Relaxed structures: In0.25Ga0.75Sb/Al0.8125Ga0.1875Sb on In0.9375Ga0.0625As(001)

Each layer is strained to the substrate's lattice, and an alloy is one quasirandom cell.

Bulk Al0.8125Ga0.1875Sb, strained in its (001) plane (Al0.8125Ga0.1875Sb), relaxed in r2SCAN+rVV10:
{"group": "C2", "cell": {"a": 12.118, "b": 12.118, "c": 12.499, "beta": 90.0}, "sites": [["Al", "2a", 0, 0.2505, 0], ["Al", "2b", 0, 0.2506, 0.5], ["Al", "2b", 0, 0.7495, 0.5], ["Al", "4c", 0.0001, 0.9997, 0.7503], ["Al", "4c", 0.2494, 0.5, 0.5], ["Al", "4c", 0.2495, 0.5, 0.0003], ["Al", "4c", 0.2497, 0.7499, 0.2494], ["Al", "4c", 0.2497, 0.7501, 0.75], ["Ga", "2a", 0, 0.7494, 0], ["Ga", "4c", 0, 0.5003, 0.2496], ["Sb", "4c", 0.1242, 0.625, 0.875], ["Sb", "4c", 0.1246, 0.6246, 0.3743], ["Sb", "4c", 0.1246, 0.3754, 0.1257], ["Sb", "4c", 0.1247, 0.8745, 0.124], ["Sb", "4c", 0.1247, 0.3755, 0.626], ["Sb", "4c", 0.1251, 0.8749, 0.6247], ["Sb", "4c", 0.1251, 0.1251, 0.8753], ["Sb", "4c", 0.1252, 0.125, 0.375]]}

A superlattice of the two layers (19 Al, 22 Ga, 7 In and 48 Sb atoms), relaxed in r2SCAN:
96
Lattice="8.5687 0 0 0 8.5687 0 0 0 37.8252" pbc="T T T"
Ga 4.346 0.001 0.784
In 8.518 0.003 0.771
Ga 4.331 4.283 0.783
Ga 8.514 4.285 0.767
Sb 2.132 4.29 2.22
Sb 2.235 8.566 2.305
Sb 6.425 4.274 2.409
Sb 6.347 0.013 2.496
In 2.146 2.168 3.997
Ga 6.405 2.165 4.028
In 2.147 6.403 4.006
Ga 6.406 6.406 3.979
Sb 4.383 6.413 5.637
Sb 8.456 6.425 5.619
Sb 8.482 2.143 5.651
Sb 4.356 2.155 5.671
Ga 4.33 4.299 7.179
Ga 8.514 4.298 7.178
Ga 4.332 8.553 7.178
Ga 8.515 8.553 7.178
Sb 2.15 4.36 8.64
Sb 2.141 8.481 8.657
Sb 6.422 0.002 8.788
Sb 6.409 4.284 8.768
In 2.16 2.147 10.312
Ga 6.403 2.157 10.31
Ga 2.165 6.407 10.289
Ga 6.409 6.414 10.303
Sb 8.56 6.352 11.8
Sb 8.462 2.225 11.9
Sb 4.302 6.424 11.883
Sb 4.387 2.134 11.978
Ga 4.337 4.303 13.472
Ga 8.503 4.317 13.465
Ga 4.354 8.539 13.482
In 8.51 8.543 13.497
Sb 2.133 4.287 14.9
Sb 2.245 0.001 15.006
Sb 6.42 4.314 15.114
Sb 6.335 8.545 15.22
In 2.158 2.178 16.693
Ga 6.398 2.173 16.69
In 2.159 6.394 16.692
Ga 6.397 6.399 16.743
Sb 8.471 2.145 18.315
Sb 8.486 6.426 18.331
Sb 4.372 2.176 18.366
Sb 4.356 6.396 18.383
Al 4.321 0.004 19.889
Al 8.53 0.004 19.879
Ga 4.33 4.283 19.936
Al 8.537 4.284 19.877
Sb 2.141 0.006 21.405
Sb 2.141 4.28 21.411
Sb 6.441 4.289 21.498
Sb 6.427 8.564 21.49
Al 2.145 2.144 22.984
Al 6.428 2.142 23.041
Al 2.144 6.427 22.972
Ga 6.426 6.425 23.033
Sb 0.016 2.142 24.566
Sb 4.272 2.147 24.572
Sb 0.01 6.429 24.553
Sb 4.278 6.423 24.559
Al 0.005 4.289 26.115
Ga 4.282 4.289 26.115
Al 0.006 8.566 26.119
Al 4.284 8.567 26.123
Sb 6.43 0 27.676
Sb 2.15 4.287 27.672
Sb 6.422 4.286 27.667
Sb 2.144 8.567 27.681
Al 2.145 2.144 29.234
Al 6.427 2.145 29.236
Al 2.146 6.425 29.234
Al 6.428 6.425 29.236
Sb 0.004 2.143 30.8
Sb 4.284 2.137 30.795
Sb 0.006 6.426 30.795
Sb 4.283 6.432 30.791
Ga 4.281 4.287 32.317
Al 0.012 4.288 32.359
Al 0.009 8.566 32.365
Al 4.279 8.566 32.367
Sb 2.146 -0.001 33.946
Sb 2.178 4.286 33.899
Sb 6.399 4.287 33.867
Sb 6.427 8.558 33.915
Al 6.404 2.158 35.437
Ga 6.401 6.401 35.434
Al 2.173 2.162 35.488
Al 2.17 6.407 35.49
Sb 8.547 2.235 36.96
Sb 8.534 6.34 36.959
Sb 4.317 2.142 37.062
Sb 4.325 6.426 37.058
